Relaxed structures from a DFT study of B on Si's site at the 90° Shockley partial in Si (Fd-3m)

They can include metastable forms and reference structures, such as a clean host or a free molecule. Learned potentials proposed many of the starting structures, and made any amorphous part.

The defect in the dipole's cell (BSi575, charge -1), relaxed in r2SCAN:
576
Lattice="18.8433 -18.9121 -0.0004 21.0148 18.9121 -0.0003 0 0 15.3992" pbc="T T T"
Si 23.08 -12.992 0.045
Si 18.666 -12.201 0.042
Si 25.253 -12.159 0.036
Si 11.912 -9.892 0.035
Si 14.151 -9.069 0.001
Si 9.705 -5.793 0.049
Si 30.722 5.54 0.048
Si 26.26 9.049 0.001
Si 28.501 9.844 0.035
Si 15.167 12.172 0.036
Si 21.751 12.213 0.042
Si 17.337 13.012 0.045
Si 20.999 -16.152 0.106
Si 16.539 -15.347 0.097
Si 16.451 -12.987 0.051
Si 7.477 -6.666 0.054
Si 9.695 -3.375 0.069
Si 31.775 -2.889 0.13
Si 5.064 -2.751 0.112
Si 35.337 2.774 0.11
Si 8.646 2.896 0.129
B 30.74 3.398 0.058
Si 4.334 3.567 0.104
Si 32.897 6.608 0.053
Si 23.968 12.997 0.051
Si 17.231 15.367 0.105
Si 23.866 15.358 0.097
Si 19.41 16.168 0.106
Si 37.932 -0.387 0.198
Si 2.475 0.403 0.199
Si 4.734 -0.394 0.264
Si 35.676 0.418 0.263
Si 31.333 -0.617 0.529
Si 9.089 0.617 0.534
Si 29.067 -0.614 1.417
Si 11.361 0.627 1.422
Si 15.749 -0.396 1.687
Si 22.432 -0.38 1.745
Si 18.012 0.396 1.748
Si 24.698 0.414 1.679
Si 26.37 -5.921 1.839
Si 26.435 -3.583 1.797
Si 13.15 -3.478 1.822
Si 19.908 -3.538 1.822
Si 28.646 -2.893 1.78
Si 15.451 -2.743 1.815
Si 22.145 -2.729 1.81
Si 18.294 2.746 1.811
Si 31.816 2.749 1.813
Si 25.024 2.755 1.8
Si 11.777 2.91 1.782
Si 27.343 3.476 1.779
Si 13.993 3.596 1.799
Si 20.532 3.551 1.821
Si 14.054 5.935 1.84
Si 15.289 -9.844 1.929
Si 21.946 -9.844 1.916
Si 28.52 -9.797 1.862
Si 17.521 -9.056 1.917
Si 24.141 -9.036 1.905
Si 30.737 -6.784 1.857
Si 17.56 -6.693 1.873
Si 24.166 -6.692 1.862
Si 13.083 -5.86 1.878
Si 19.794 -5.898 1.863
Si 20.636 5.911 1.863
Si 27.356 5.853 1.88
Si 29.627 6.572 1.914
Si 16.261 6.705 1.863
Si 22.871 6.699 1.873
Si 9.685 6.799 1.858
Si 16.281 9.05 1.905
Si 29.62 8.99 1.944
Si 22.901 9.063 1.917
Si 11.903 9.811 1.863
Si 25.134 9.844 1.929
Si 18.477 9.858 1.916
Si 17.682 -16.139 2.027
Si 19.882 -15.35 2.023
Si 13.081 -13.029 1.973
Si 19.782 -12.993 1.973
Si 15.306 -12.214 1.968
Si 21.98 -12.199 1.964
Si 10.812 -9.039 1.955
Si 10.826 -6.631 1.96
Si 32.916 -5.979 1.967
Si 6.32 -5.893 1.983
Si 32.854 -3.648 2.041
Si 6.243 -3.519 2.024
Si 8.464 -2.651 2.031
Si 34.973 -2.734 2.036
Si 5.434 2.768 2.04
Si 34.099 3.511 1.994
Si 7.564 3.659 2.041
Si 7.506 5.992 1.967
Si 18.437 12.214 1.962
Si 25.106 12.215 1.97
Si 20.636 13.006 1.973
Si 20.527 15.363 2.022
Si 22.726 16.153 2.029
Si 1.402 -0.399 2.117
Si 39.007 0.413 2.115
Si 34.583 -0.381 2.202
Si 5.802 0.42 2.213
Si 32.305 0.413 2.348
Si 8.084 -0.313 2.393
Si 12.376 -0.306 3.417
Si 28.058 0.323 3.414
Si 25.764 -0.39 3.584
Si 14.672 0.405 3.587
Si 29.653 -3.736 3.73
Si 16.556 -3.539 3.746
Si 23.208 -3.526 3.739
Si 18.819 -2.749 3.742
Si 25.43 -2.733 3.714
Si 12.025 -2.649 3.739
Si 19.093 -0.397 3.678
Si 21.351 0.412 3.676
Si 15.002 2.749 3.715
Si 28.408 2.667 3.733
Si 21.631 2.763 3.738
Si 17.226 3.54 3.739
Si 23.901 3.547 3.733
Si 10.773 3.757 3.734
Si 18.635 -9.844 3.846
Si 25.225 -9.823 3.834
Si 14.165 -9.052 3.849
Si 20.85 -9.049 3.836
Si 27.422 -9.045 3.789
Si 14.198 -6.67 3.808
Si 20.886 -6.689 3.793
Si 27.427 -6.724 3.768
Si 29.646 -6.043 3.77
Si 16.453 -5.902 3.793
Si 23.1 -5.884 3.782
Si 17.327 5.897 3.782
Si 23.981 5.91 3.791
Si 10.779 6.063 3.771
Si 12.999 6.741 3.769
Si 19.542 6.701 3.793
Si 26.236 6.672 3.802
Si 13.001 9.062 3.79
Si 19.571 9.061 3.836
Si 26.26 9.051 3.849
Si 15.198 9.837 3.836
Si 21.787 9.852 3.847
Si 16.521 -15.353 3.935
Si 16.446 -12.992 3.897
Si 23.08 -12.992 3.895
Si 18.663 -12.205 3.891
Si 25.253 -12.158 3.886
Si 11.927 -9.857 3.881
Si 7.478 -6.672 3.898
Si 9.706 -5.794 3.896
Si 9.695 -3.376 3.918
Si 35.312 2.762 3.935
Si 30.738 3.375 3.853
Si 30.711 5.787 3.888
Si 32.943 6.656 3.895
Si 28.505 9.835 3.87
Si 15.167 12.171 3.887
Si 21.752 12.213 3.891
Si 17.337 13.011 3.893
Si 23.968 12.998 3.9
Si 17.232 15.366 3.947
Si 23.866 15.358 3.946
Si 20.999 -16.152 3.955
Si 31.775 -2.859 3.968
Si 5.064 -2.751 3.961
Si 37.928 -0.387 4.043
Si 2.475 0.403 4.048
Si 8.646 2.896 3.979
Si 4.334 3.567 3.954
Si 19.411 16.167 3.954
Si 4.734 -0.394 4.114
Si 35.667 0.41 4.105
Si 31.337 -0.571 4.352
Si 9.089 0.617 4.384
Si 29.073 -0.607 5.269
Si 11.361 0.627 5.272
Si 15.75 -0.395 5.537
Si 24.686 0.408 5.535
Si 26.438 -3.579 5.648
Si 28.653 -2.889 5.631
Si 22.423 -0.382 5.598
Si 18.014 0.396 5.597
Si 11.778 2.91 5.632
Si 13.994 3.596 5.649
Si 28.52 -9.796 5.712
Si 30.737 -6.782 5.707
Si 17.56 -6.692 5.723
Si 24.166 -6.691 5.712
Si 13.085 -5.856 5.728
Si 19.793 -5.899 5.713
Si 26.372 -5.919 5.689
Si 13.151 -3.475 5.672
Si 19.905 -3.539 5.672
Si 15.453 -2.741 5.665
Si 22.141 -2.732 5.661
Si 18.297 2.746 5.659
Si 24.984 2.754 5.665
Si 27.284 3.482 5.669
Si 20.536 3.551 5.668
Si 14.055 5.935 5.69
Si 20.636 5.911 5.713
Si 27.341 5.863 5.728
Si 16.261 6.705 5.713
Si 22.87 6.699 5.721
Si 9.685 6.799 5.708
Si 11.903 9.813 5.712
Si 13.084 -13.017 5.83
Si 19.78 -12.995 5.822
Si 15.311 -12.211 5.818
Si 21.978 -12.199 5.813
Si 15.291 -9.84 5.779
Si 21.945 -9.844 5.766
Si 17.523 -9.055 5.767
Si 10.814 -9.03 5.808
Si 24.141 -9.036 5.754
Si 10.827 -6.625 5.811
Si 32.913 -5.969 5.813
Si 6.321 -5.895 5.83
Si 7.506 5.992 5.817
Si 29.601 6.623 5.806
Si 16.281 9.05 5.756
Si 29.61 9.027 5.809
Si 22.901 9.063 5.766
Si 25.134 9.845 5.778
Si 18.477 9.858 5.766
Si 18.437 12.214 5.811
Si 25.106 12.216 5.819
Si 20.636 13.006 5.822
Si 17.672 -16.141 5.871
Si 19.875 -15.351 5.869
Si 32.85 -3.634 5.883
Si 6.244 -3.52 5.872
Si 34.982 -2.75 5.887
Si 8.464 -2.652 5.88
Si 31.951 2.664 5.851
Si 5.432 2.767 5.89
Si 34.17 3.523 5.868
Si 7.563 3.659 5.891
Si 20.527 15.362 5.871
Si 22.726 16.153 5.879
Si 1.4 -0.399 5.965
Si 39.003 0.412 5.963
Si 34.612 -0.404 6.06
Si 5.801 0.42 6.063
Si 8.083 -0.313 6.243
Si 32.333 0.331 6.232
Si 12.377 -0.305 7.267
Si 28.055 0.32 7.266
Si 25.761 -0.391 7.437
Si 14.674 0.406 7.437
Si 19.09 -0.397 7.53
Si 21.347 0.411 7.53
Si 27.421 -9.047 7.639
Si 20.886 -6.689 7.643
Si 27.426 -6.726 7.619
Si 29.644 -6.046 7.62
Si 16.453 -5.902 7.644
Si 23.101 -5.884 7.632
Si 29.652 -3.74 7.582
Si 16.555 -3.538 7.597
Si 23.208 -3.526 7.59
Si 18.818 -2.749 7.593
Si 25.43 -2.735 7.565
Si 12.026 -2.647 7.589
Si 15.005 2.75 7.565
Si 28.403 2.661 7.591
Si 21.618 2.763 7.594
Si 17.231 3.539 7.59
Si 23.88 3.549 7.597
Si 10.773 3.758 7.583
Si 17.328 5.897 7.632
Si 23.975 5.912 7.644
Si 10.78 6.063 7.621
Si 12.999 6.742 7.619
Si 19.543 6.7 7.643
Si 13.001 9.063 7.639
Si 23.079 -12.993 7.745
Si 18.665 -12.203 7.741
Si 25.252 -12.158 7.735
Si 11.928 -9.851 7.734
Si 18.636 -9.842 7.697
Si 25.224 -9.824 7.684
Si 14.167 -9.05 7.701
Si 20.851 -9.048 7.686
Si 14.198 -6.668 7.658
Si 9.706 -5.791 7.748
Si 30.716 5.794 7.747
Si 26.23 6.675 7.658
Si 19.572 9.061 7.686
Si 26.257 9.056 7.701
Si 15.197 9.842 7.684
Si 21.789 9.851 7.697
Si 28.497 9.853 7.734
Si 15.165 12.178 7.734
Si 21.752 12.212 7.741
Si 17.339 13.007 7.744
Si 20.991 -16.152 7.806
Si 16.543 -15.349 7.796
Si 16.449 -12.989 7.751
Si 7.475 -6.66 7.754
Si 9.695 -3.374 7.769
Si 31.777 -2.877 7.828
Si 5.065 -2.753 7.812
Si 35.345 2.761 7.811
Si 8.646 2.896 7.828
Si 30.732 3.379 7.766
Si 4.328 3.566 7.804
Si 32.947 6.662 7.753
Si 23.969 12.997 7.751
Si 17.236 15.36 7.802
Si 23.866 15.358 7.796
Si 19.414 16.165 7.805
Si 37.936 -0.39 7.897
Si 2.472 0.402 7.898
Si 4.732 -0.396 7.963
Si 35.679 0.406 7.963
Si 31.333 -0.598 8.229
Si 9.089 0.617 8.234
Si 29.065 -0.609 9.125
Si 11.361 0.627 9.122
Si 15.75 -0.395 9.388
Si 22.425 -0.382 9.449
Si 18.015 0.396 9.45
Si 24.688 0.409 9.389
Si 26.371 -5.92 9.539
Si 26.437 -3.581 9.499
Si 13.151 -3.475 9.523
Si 19.906 -3.539 9.523
Si 28.651 -2.892 9.482
Si 15.452 -2.741 9.516
Si 22.142 -2.732 9.511
Si 18.297 2.746 9.514
Si 24.985 2.755 9.518
Si 11.778 2.91 9.481
Si 27.284 3.483 9.529
Si 13.994 3.596 9.498
Si 20.537 3.551 9.528
Si 14.055 5.935 9.539
Si 15.292 -9.84 9.631
Si 21.945 -9.844 9.616
Si 28.52 -9.796 9.562
Si 17.523 -9.055 9.617
Si 24.141 -9.036 9.605
Si 30.737 -6.782 9.558
Si 17.56 -6.692 9.574
Si 24.166 -6.691 9.562
Si 13.085 -5.856 9.579
Si 19.794 -5.899 9.564
Si 20.636 5.911 9.565
Si 27.341 5.863 9.58
Si 16.261 6.705 9.561
Si 22.87 6.699 9.577
Si 9.685 6.799 9.557
Si 16.281 9.051 9.603
Si 22.901 9.063 9.619
Si 11.903 9.813 9.562
Si 25.134 9.844 9.633
Si 18.478 9.858 9.616
Si 17.673 -16.14 9.737
Si 19.875 -15.351 9.726
Si 13.084 -13.017 9.688
Si 19.78 -12.994 9.673
Si 15.311 -12.211 9.671
Si 21.979 -12.199 9.663
Si 10.814 -9.029 9.662
Si 10.827 -6.624 9.662
Si 32.915 -5.972 9.667
Si 6.321 -5.895 9.688
Si 32.853 -3.639 9.744
Si 6.244 -3.521 9.725
Si 34.984 -2.751 9.738
Si 8.464 -2.652 9.731
Si 5.432 2.767 9.738
Si 34.17 3.523 9.727
Si 7.563 3.659 9.74
Si 7.506 5.992 9.666
Si 29.601 6.624 9.665
Si 29.61 9.027 9.661
Si 18.437 12.213 9.664
Si 25.106 12.216 9.671
Si 20.636 13.005 9.673
Si 20.527 15.362 9.724
Si 22.726 16.153 9.73
Si 1.401 -0.399 9.818
Si 39.004 0.412 9.818
Si 31.949 2.667 9.759
Si 34.613 -0.405 9.914
Si 5.801 0.42 9.912
Si 8.083 -0.313 10.092
Si 32.334 0.329 10.093
Si 12.376 -0.306 11.117
Si 28.061 0.327 11.124
Si 25.767 -0.388 11.29
Si 14.672 0.405 11.287
Si 29.655 -3.733 11.436
Si 16.556 -3.539 11.447
Si 23.209 -3.525 11.44
Si 18.819 -2.749 11.444
Si 25.432 -2.732 11.417
Si 12.025 -2.649 11.44
Si 19.093 -0.397 11.381
Si 21.352 0.412 11.383
Si 15.002 2.75 11.416
Si 17.226 3.54 11.44
Si 10.773 3.757 11.432
Si 18.635 -9.843 11.548
Si 25.226 -9.822 11.534
Si 20.85 -9.048 11.536
Si 27.423 -9.045 11.489
Si 14.198 -6.67 11.509
Si 20.886 -6.689 11.494
Si 27.428 -6.723 11.469
Si 29.646 -6.04 11.471
Si 16.453 -5.902 11.494
Si 23.101 -5.883 11.482
Si 28.41 2.67 11.45
Si 21.632 2.763 11.45
Si 23.902 3.546 11.463
Si 17.327 5.898 11.482
Si 23.981 5.909 11.497
Si 10.779 6.063 11.47
Si 12.999 6.741 11.468
Si 19.542 6.701 11.494
Si 26.236 6.67 11.516
Si 13.002 9.062 11.488
Si 19.571 9.061 11.536
Si 15.198 9.838 11.534
Si 21.787 9.852 11.548
Si 16.446 -12.991 11.604
Si 23.08 -12.992 11.594
Si 18.663 -12.205 11.592
Si 25.253 -12.157 11.585
Si 11.927 -9.857 11.587
Si 14.165 -9.052 11.552
Si 7.478 -6.672 11.609
Si 9.705 -5.794 11.601
Si 9.695 -3.376 11.62
Si 30.71 5.788 11.606
Si 32.943 6.656 11.611
Si 26.26 9.05 11.553
Si 28.504 9.835 11.598
Si 15.167 12.172 11.584
Si 21.751 12.212 11.592
Si 17.338 13.01 11.596
Si 23.968 12.997 11.601
Si 23.866 15.358 11.647
Si 21 -16.151 11.656
Si 16.522 -15.352 11.657
Si 31.779 -2.865 11.684
Si 5.064 -2.751 11.662
Si 2.475 0.403 11.748
Si 35.313 2.762 11.686
Si 8.646 2.896 11.677
Si 30.736 3.377 11.681
Si 4.334 3.567 11.653
Si 17.233 15.364 11.658
Si 19.411 16.167 11.657
Si 4.734 -0.394 11.814
Si 37.93 -0.387 11.751
Si 35.669 0.409 11.821
Si 31.34 -0.581 12.096
Si 9.089 0.617 12.083
Si 29.074 -0.6 12.985
Si 11.361 0.627 12.971
Si 15.749 -0.396 13.237
Si 24.7 0.414 13.245
Si 26.44 -3.578 13.35
Si 28.652 -2.883 13.334
Si 22.434 -0.38 13.301
Si 18.013 0.396 13.299
Si 11.777 2.91 13.331
Si 13.993 3.596 13.348
Si 28.52 -9.797 13.411
Si 30.737 -6.784 13.406
Si 17.56 -6.693 13.424
Si 24.168 -6.689 13.412
Si 13.083 -5.86 13.43
Si 19.794 -5.898 13.414
Si 26.372 -5.917 13.389
Si 13.15 -3.478 13.373
Si 19.908 -3.538 13.373
Si 15.451 -2.743 13.366
Si 22.145 -2.729 13.362
Si 18.294 2.746 13.361
Si 25.027 2.755 13.384
Si 27.349 3.471 13.428
Si 20.533 3.551 13.374
Si 14.054 5.935 13.389
Si 20.636 5.911 13.414
Si 27.357 5.851 13.43
Si 16.26 6.705 13.412
Si 22.871 6.699 13.426
Si 9.685 6.799 13.407
Si 11.903 9.811 13.411
Si 13.082 -13.027 13.545
Si 19.782 -12.993 13.522
Si 15.307 -12.214 13.521
Si 21.98 -12.198 13.513
Si 15.29 -9.844 13.482
Si 21.946 -9.843 13.466
Si 17.522 -9.056 13.468
Si 10.811 -9.039 13.516
Si 24.142 -9.035 13.454
Si 10.826 -6.631 13.513
Si 32.916 -5.978 13.515
Si 6.32 -5.893 13.535
Si 7.506 5.992 13.516
Si 16.281 9.05 13.454
Si 29.619 8.991 13.526
Si 22.901 9.063 13.468
Si 25.134 9.844 13.482
Si 18.477 9.858 13.466
Si 18.437 12.214 13.514
Si 25.106 12.215 13.52
Si 20.636 13.006 13.523
Si 17.682 -16.139 13.581
Si 19.882 -15.349 13.572
Si 32.854 -3.647 13.591
Si 6.243 -3.519 13.574
Si 8.464 -2.652 13.581
Si 34.975 -2.738 13.591
Si 5.434 2.768 13.589
Si 34.103 3.514 13.598
Si 7.564 3.659 13.59
Si 29.624 6.573 13.557
Si 20.527 15.362 13.573
Si 22.726 16.153 13.58
Si 1.402 -0.399 13.667
Si 39.008 0.413 13.667
Si 34.587 -0.388 13.771
Si 5.802 0.42 13.762
Si 31.822 2.748 13.79
Si 8.084 -0.313 13.942
Si 32.306 0.384 13.964
Si 12.376 -0.306 14.967
Si 28.112 0.401 14.974
Si 25.808 -0.362 15.137
Si 14.671 0.405 15.137
Si 19.09 -0.399 15.229
Si 21.348 0.411 15.229
Si 27.421 -9.048 15.338
Si 20.89 -6.685 15.343
Si 27.425 -6.728 15.318
Si 29.643 -6.049 15.32
Si 16.447 -5.909 15.343
Si 23.106 -5.876 15.332
Si 29.649 -3.745 15.282
Si 16.553 -3.544 15.296
Si 23.22 -3.516 15.289
Si 18.816 -2.751 15.293
Si 25.445 -2.714 15.265
Si 12.025 -2.648 15.289
Si 15.001 2.75 15.265
Si 28.669 2.745 15.306
Si 21.624 2.762 15.293
Si 17.225 3.54 15.289
Si 23.89 3.546 15.297
Si 10.773 3.758 15.283
Si 17.327 5.897 15.332
Si 23.982 5.91 15.344
Si 10.779 6.063 15.32
Si 12.998 6.741 15.319
Si 19.542 6.701 15.343
Si 13.001 9.062 15.339
Si 18.638 -9.84 15.397
Si 25.224 -9.825 15.384
Si 20.853 -9.045 15.386
Si 14.191 -6.683 15.358
Si 26.24 6.667 15.359
Si 19.571 9.06 15.386
Si 15.198 9.838 15.384
Si 21.787 9.852 15.397
